Relaxed structures: YAlC

In YAlC, every Y atom was replaced by La or Lu. Each began in the structure of YAlC, and the atoms and the lattice relaxed within its symmetry.

YAlC (Cmcm), relaxed in PBEsol:
{"group": "Cmcm", "cell": {"a": 3.387, "b": 11.309, "c": 4.999}, "sites": [["Al", "4c", 0, 0.4292, 0.75], ["C", "4c", 0, 0.1739, 0.25], ["Y", "4c", 0, 0.172, 0.75]]}

LaAlC (Cmcm), relaxed in PBEsol:
{"group": "Cmcm", "cell": {"a": 3.477, "b": 11.705, "c": 5.377}, "sites": [["Al", "4c", 0, 0.4212, 0.75], ["C", "4c", 0, 0.1743, 0.25], ["La", "4c", 0, 0.1615, 0.75]]}

LuAlC (Cmcm), relaxed in PBEsol:
{"group": "Cmcm", "cell": {"a": 3.319, "b": 11.177, "c": 4.847}, "sites": [["Al", "4c", 0, 0.4316, 0.75], ["C", "4c", 0, 0.1759, 0.25], ["Lu", "4c", 0, 0.1756, 0.75]]}

LuAlC (Cmcm), held on the lattice of YAlC, relaxed in r2SCAN:
{"group": "Cmcm", "cell": {"a": 3.404, "b": 11.444, "c": 5.048}, "sites": [["Al", "4c", 0, 0.4306, 0.75], ["C", "4c", 0, 0.1749, 0.25], ["Lu", "4c", 0, 0.1783, 0.75]]}

LuAlC (Cmcm), held on the lattice of YAlC, relaxed in PBEsol:
{"group": "Cmcm", "cell": {"a": 3.387, "b": 11.309, "c": 4.999}, "sites": [["Al", "4c", 0, 0.4308, 0.75], ["C", "4c", 0, 0.1761, 0.25], ["Lu", "4c", 0, 0.1775, 0.75]]}
